Relaxed crystal structures

MgMnFeS3 (P4/nmm), relaxed in r2SCAN+rVV10:
{"group": "P4/nmm", "origin": 2, "cell": {"a": 3.704, "c": 16.415}, "sites": [["Mg", "2c", 0.25, 0.25, 0.2553], ["Mn", "2a", 0.75, 0.25, 0], ["Fe", "2b", 0.75, 0.25, 0.5], ["S", "2c", 0.25, 0.25, 0.0857], ["S", "2c", 0.25, 0.25, 0.4212], ["S", "2c", 0.25, 0.25, 0.7455]]}

MgMnFeS3 (P3m1), relaxed in r2SCAN+rVV10:
{"group": "P3m1", "cell": {"a": 3.619, "c": 8.859}, "sites": [["Mg", "1a", 0, 0, 0], ["S", "1b", "1/3", "2/3", 0.1708], ["Mn", "1c", "2/3", "1/3", 0.3396], ["S", "1a", 0, 0, 0.5083], ["Fe", "1b", "1/3", "2/3", 0.6693], ["S", "1c", "2/3", "1/3", 0.8292]]}

MgMnFeS3 (Cc), relaxed in r2SCAN+rVV10:
{"group": "Cc", "cell": {"a": 11.756, "b": 6.726, "c": 6.349, "beta": 89.38}, "sites": [["Mg", "4a", 0, 0.3315, 0], ["Mn", "4a", 0.3261, 0.3294, 0.0028], ["Fe", "4a", 0.6658, 0.3339, -0.0041], ["S", "4a", -0.0004, 0.3218, 0.3853], ["S", "4a", 0.3263, 0.3327, 0.3816], ["S", "4a", 0.6672, 0.3425, 0.3653]]}

MgMnFeS3 (P4/nmm), relaxed in r2SCAN+rVV10:
{"group": "P4/nmm", "origin": 2, "cell": {"a": 3.647, "c": 15.678}, "sites": [["Fe", "2a", 0.75, 0.25, 0], ["S", "2c", 0.25, 0.25, 0.0848], ["Mn", "2c", 0.25, 0.25, 0.2549], ["S", "2c", 0.25, 0.25, 0.7487], ["Mg", "2c", 0.25, 0.25, 0.5851], ["S", "2c", 0.25, 0.25, 0.4176]]}

MgMnFeS3 (P4/nmm), relaxed in r2SCAN+rVV10:
{"group": "P4/nmm", "origin": 2, "cell": {"a": 3.694, "c": 93.053}, "sites": [["Fe", "4f", 0.75, 0.25, 0.028], ["Fe", "4f", 0.75, 0.25, 0.0839], ["Fe", "4f", 0.75, 0.25, 0.1396], ["S", "2c", 0.25, 0.25, 0.0422], ["S", "2c", 0.25, 0.25, 0.098], ["S", "2c", 0.25, 0.25, 0.1538], ["S", "2c", 0.25, 0.25, 0.9861], ["S", "2c", 0.25, 0.25, 0.9302], ["S", "2c", 0.25, 0.25, 0.8744], ["Mn", "2c", 0.25, 0.25, 0.1822], ["S", "2c", 0.25, 0.25, 0.8182], ["Mn", "2c", 0.25, 0.25, 0.7913], ["S", "2c", 0.25, 0.25, 0.2095], ["Mn", "2c", 0.25, 0.25, 0.2368], ["S", "2c", 0.25, 0.25, 0.7631], ["Mn", "2c", 0.25, 0.25, 0.7357], ["S", "2c", 0.25, 0.25, 0.2644], ["Mn", "2c", 0.25, 0.25, 0.2918], ["S", "2c", 0.25, 0.25, 0.7081], ["Mn", "2c", 0.25, 0.25, 0.6806], ["S", "2c", 0.25, 0.25, 0.3194], ["Mg", "2c", 0.25, 0.25, 0.3472], ["S", "2c", 0.25, 0.25, 0.6528], ["Mg", "2c", 0.25, 0.25, 0.625], ["S", "2c", 0.25, 0.25, 0.375], ["Mg", "2c", 0.25, 0.25, 0.4028], ["S", "2c", 0.25, 0.25, 0.5972], ["Mg", "2c", 0.25, 0.25, 0.5695], ["S", "2c", 0.25, 0.25, 0.4305], ["Mg", "2c", 0.25, 0.25, 0.4583], ["S", "2c", 0.25, 0.25, 0.5417], ["Mg", "2c", 0.25, 0.25, 0.5139], ["S", "2c", 0.25, 0.25, 0.4861]]}

MgMnFeS3 (Pnma), relaxed in r2SCAN+rVV10:
{"group": "Pnma", "cell": {"a": 6.297, "b": 3.66, "c": 18.167}, "sites": [["Mg", "4c", -0.0908, 0.25, 0.0763], ["Mn", "4c", 0.7476, 0.25, 0.2778], ["Fe", "4c", -0.0866, 0.75, 0.4123], ["S", "4c", 0.9246, 0.25, 0.8388], ["S", "4c", 0.7385, 0.75, -0.0032], ["S", "4c", 0.5801, 0.25, 0.1587]]}

MgMnFeS3 (P1), relaxed in r2SCAN+rVV10:
{"group": "P1", "cell": {"a": 3.686, "b": 7.377, "c": 46.581, "alpha": 90.02, "beta": 90.09, "gamma": 90.86}, "sites": [["Mg", "1a", 0, 0, 0], ["Mg", "1a", 0, 0.4994, 0], ["Mg", "1a", 0.4951, 0.7488, 0.724], ["Mg", "1a", 0.4969, 0.2494, 0.8337], ["Mg", "1a", 0.4969, 0.7494, 0.8335], ["Mg", "1a", 0.499, 0.2496, 0.9445], ["Mg", "1a", 0.499, 0.7496, 0.9445], ["Mg", "1a", 0.5024, 0.7498, 0.0555], ["Mg", "1a", 0.9955, 0.4993, 0.777], ["Mg", "1a", 0.9961, 0.9993, 0.777], ["Mg", "1a", 0.9979, 0.4995, 0.8888], ["Mg", "1a", 0.9979, 0.9995, 0.8888], ["Mn", "1a", 0.0043, 0.4997, 0.1106], ["Mn", "1a", 0.0044, 0.9997, 0.1106], ["Mn", "1a", 0.4966, 0.2485, 0.7241], ["Mn", "1a", 0.499, 0.2497, 0.1656], ["Mn", "1a", 0.4988, 0.7496, 0.1657], ["Mn", "1a", 0.501, 0.2495, 0.2762], ["Mn", "1a", 0.5014, 0.7494, 0.2762], ["Mn", "1a", 0.5095, 0.2496, 0.0557], ["Mn", "1a", 0.9665, 0.0002, 0.3275], ["Mn", "1a", 0.9704, 0.4997, 0.3275], ["Mn", "1a", 0.988, 0.0001, 0.2198], ["Mn", "1a", 0.9881, 0.4998, 0.2198], ["Fe", "1a", 0.4864, 0.4983, 0.4135], ["Fe", "1a", 0.4904, 0.9998, 0.4135], ["Fe", "1a", 0.4906, 0.4993, 0.5251], ["Fe", "1a", 0.4906, 0.9993, 0.5251], ["Fe", "1a", 0.4923, 0.4994, 0.6368], ["Fe", "1a", 0.4934, 0.0012, 0.6367], ["Fe", "1a", 0.9885, 0.249, 0.4135], ["Fe", "1a", 0.9885, 0.7492, 0.4134], ["Fe", "1a", 0.9901, 0.249, 0.637], ["Fe", "1a", 0.9905, 0.2493, 0.5251], ["Fe", "1a", 0.9906, 0.7493, 0.5251], ["Fe", "1a", 0.9919, 0.7497, 0.6365], ["S", "1a", 0.0016, 0.4995, 0.0557], ["S", "1a", 0.0031, 0.0004, 0.0557], ["S", "1a", 0.4835, 0.2489, 0.3299], ["S", "1a", 0.4827, 0.749, 0.3299], ["S", "1a", 0.4889, 0.2491, 0.4418], ["S", "1a", 0.4889, 0.7491, 0.4416], ["S", "1a", 0.4911, 0.2494, 0.5534], ["S", "1a", 0.4912, 0.2497, 0.2204], ["S", "1a", 0.4913, 0.2498, 0.6653], ["S", "1a", 0.4911, 0.7493, 0.5534], ["S", "1a", 0.4914, 0.7496, 0.2204], ["S", "1a", 0.4926, 0.7504, 0.6648], ["S", "1a", 0.4957, 0.2493, 0.7781], ["S", "1a", 0.4958, 0.7494, 0.7783], ["S", "1a", 0.4979, 0.2495, 0.8891], ["S", "1a", 0.4979, 0.7495, 0.8891], ["S", "1a", 0.4998, 0.2497, 0.0003], ["S", "1a", 0.4999, 0.25, 0.1108], ["S", "1a", 0.5, 0.7498, 0.0002], ["S", "1a", 0.5023, 0.75, 0.1109], ["S", "1a", 0.9863, 0.4983, 0.3852], ["S", "1a", 0.9891, 0.9998, 0.3851], ["S", "1a", 0.99, 0.4993, 0.4968], ["S", "1a", 0.99, 0.9991, 0.4968], ["S", "1a", 0.9915, 0.4963, 0.7219], ["S", "1a", 0.9917, 0.4984, 0.6086], ["S", "1a", 0.9931, 0.0002, 0.6085], ["S", "1a", 0.9975, 0, 0.1654], ["S", "1a", 0.9974, 0.4994, 0.1654], ["S", "1a", 0.9969, 0.4992, 0.8334], ["S", "1a", 0.9969, 0.4996, 0.2744], ["S", "1a", 0.9972, 0.9997, 0.2744], ["S", "1a", 0.9968, 0.9996, 0.8334], ["S", "1a", 0.9979, 0.0022, 0.7219], ["S", "1a", 0.999, 0.4996, 0.9446], ["S", "1a", 0.999, 0.9996, 0.9446]]}

MgMnFeS3 (R3m), relaxed in r2SCAN+rVV10:
{"group": "R3m", "cell": {"a": 3.64, "c": 78.12}, "sites": [["Fe", "3a", 0, 0, 0], ["Fe", "3a", 0, 0, 0.033], ["Fe", "3a", 0, 0, 0.0661], ["Mn", "3a", 0, 0, 0.7704], ["Mn", "3a", 0, 0, 0.4751], ["Mn", "3a", 0, 0, 0.1799], ["Mg", "3a", 0, 0, 0.8849], ["Mg", "3a", 0, 0, 0.5901], ["Mg", "3a", 0, 0, 0.2953], ["S", "3a", 0, 0, 0.3494], ["S", "3a", 0, 0, 0.7168], ["S", "3a", 0, 0, 0.4182], ["S", "3a", 0, 0, 0.1227], ["S", "3a", 0, 0, 0.8274], ["S", "3a", 0, 0, 0.5323], ["S", "3a", 0, 0, 0.2375], ["S", "3a", 0, 0, 0.9426], ["S", "3a", 0, 0, 0.6479]]}

FeS (P-62c), relaxed in r2SCAN+rVV10:
{"group": "P-62c", "cell": {"a": 5.909, "c": 11.776}, "sites": [["Fe", "12i", 0.3965, 0.0722, 0.122], ["S", "2a", 0, 0, 0], ["S", "4f", "1/3", "2/3", 0.0251], ["S", "6h", 0.6653, -0.0016, 0.25]]}

MgMnFeS3 (P1), relaxed in r2SCAN+rVV10:
{"group": "P1", "cell": {"a": 6.273, "b": 6.278, "c": 35.03, "alpha": 89.91, "beta": 89.94, "gamma": 60.08}, "sites": [["Mg", "1a", 0, 0, 0], ["Mg", "1a", 0.0002, 0.0025, 0.7419], ["Mg", "1a", 0.0002, 0.334, 0.914], ["Mg", "1a", 0.0004, 0.6681, 0.8279], ["Mg", "1a", 0.3333, 0.3333, 0], ["Mg", "1a", 0.3339, 0.0013, 0.8279], ["Mg", "1a", 0.3336, 0.6673, 0.914], ["Mg", "1a", 0.3346, 0.3358, 0.742], ["Mg", "1a", 0.6669, 0.0007, 0.914], ["Mg", "1a", 0.6671, 0.3346, 0.8279], ["Mg", "1a", 0.6667, 0.6667, 0], ["Mg", "1a", 0.6675, 0.668, 0.7419], ["Mn", "1a", 0.3328, 0.3313, 0.2556], ["Mn", "1a", 0.3328, 0.6654, 0.171], ["Mn", "1a", 0.3331, 0.9994, 0.0861], ["Mn", "1a", 0.3351, 0.3307, 0.3412], ["Mn", "1a", 0.6655, 0.6611, 0.3413], ["Mn", "1a", 0.6664, 0.3327, 0.0861], ["Mn", "1a", 0.6658, 0.6648, 0.2556], ["Mn", "1a", 0.6662, 0.9987, 0.171], ["Mn", "1a", 0.9964, 0.0004, 0.3412], ["Mn", "1a", 0.9989, 0.9983, 0.2557], ["Mn", "1a", 0.9995, 0.3321, 0.171], ["Mn", "1a", 0.9998, 0.666, 0.0861], ["Fe", "1a", 0.0027, 0.3277, 0.5774], ["Fe", "1a", 0.004, 0.3361, 0.6596], ["Fe", "1a", 0.0207, 0.3151, 0.423], ["Fe", "1a", 0.3068, 0.6737, 0.4234], ["Fe", "1a", 0.3339, 0.6639, 0.5066], ["Fe", "1a", 0.3368, 0.6667, 0.6566], ["Fe", "1a", 0.3372, 0.673, 0.582], ["Fe", "1a", 0.6618, 0.0087, 0.655], ["Fe", "1a", 0.6662, 0.9973, 0.4985], ["Fe", "1a", 0.6662, 0.9978, 0.5832], ["Fe", "1a", 0.6689, 0.001, 0.4271], ["Fe", "1a", 0.9973, 0.3417, 0.5058], ["S", "1a", 0.0003, 0.0012, 0.871], ["S", "1a", 0.0004, 0.0086, 0.6202], ["S", "1a", 0.0001, 0.667, 0.9571], ["S", "1a", 0.0007, 0.3351, 0.7848], ["S", "1a", 0.0012, 0.6706, 0.6984], ["S", "1a", 0.0096, 0.9972, 0.4649], ["S", "1a", 0.3234, 0.3405, 0.4642], ["S", "1a", 0.3324, 0.9985, 0.2134], ["S", "1a", 0.3335, 0.0003, 0.9571], ["S", "1a", 0.333, 0.3323, 0.1286], ["S", "1a", 0.3327, 0.6646, 0.2986], ["S", "1a", 0.3332, 0.6663, 0.0432], ["S", "1a", 0.3334, 0.6689, 0.785], ["S", "1a", 0.3336, 0.3343, 0.871], ["S", "1a", 0.3352, 0.3365, 0.6189], ["S", "1a", 0.3347, 0.9973, 0.3831], ["S", "1a", 0.3361, 0.0012, 0.6987], ["S", "1a", 0.3446, 0.9982, 0.5411], ["S", "1a", 0.6653, 0.3349, 0.6991], ["S", "1a", 0.6657, 0.3265, 0.3842], ["S", "1a", 0.666, 0.3318, 0.2134], ["S", "1a", 0.6663, 0.6658, 0.1286], ["S", "1a", 0.6657, 0.9972, 0.2983], ["S", "1a", 0.6674, 0.001, 0.785], ["S", "1a", 0.6668, 0.3337, 0.9571], ["S", "1a", 0.6668, 0.6586, 0.4626], ["S", "1a", 0.6671, 0.6675, 0.871], ["S", "1a", 0.6665, 0.9997, 0.0432], ["S", "1a", 0.6677, 0.3246, 0.5406], ["S", "1a", 0.6714, 0.6631, 0.6207], ["S", "1a", 0.9893, 0.6761, 0.5424], ["S", "1a", 0.9968, 0.6665, 0.383], ["S", "1a", 0.9989, 0.3316, 0.2986], ["S", "1a", 0.9999, 0.333, 0.0432], ["S", "1a", 0.9996, 0.6649, 0.2135], ["S", "1a", 0.9996, 0.999, 0.1286]]}

MgMnFeS3 (P4/nmm), relaxed in r2SCAN+rVV10:
{"group": "P4/nmm", "origin": 2, "cell": {"a": 3.674, "c": 31.166}, "sites": [["Mg", "2c", 0.25, 0.25, 0.0417], ["Mg", "2c", 0.25, 0.25, 0.2086], ["Mn", "2c", 0.25, 0.25, 0.7112], ["Mn", "2c", 0.25, 0.25, 0.8753], ["Fe", "4f", 0.75, 0.25, 0.4166], ["S", "2c", 0.25, 0.25, 0.1246], ["S", "2c", 0.25, 0.25, 0.2901], ["S", "2c", 0.25, 0.25, 0.4588], ["S", "2c", 0.25, 0.25, 0.626], ["S", "2c", 0.25, 0.25, 0.7932], ["S", "2c", 0.25, 0.25, 0.9584]]}
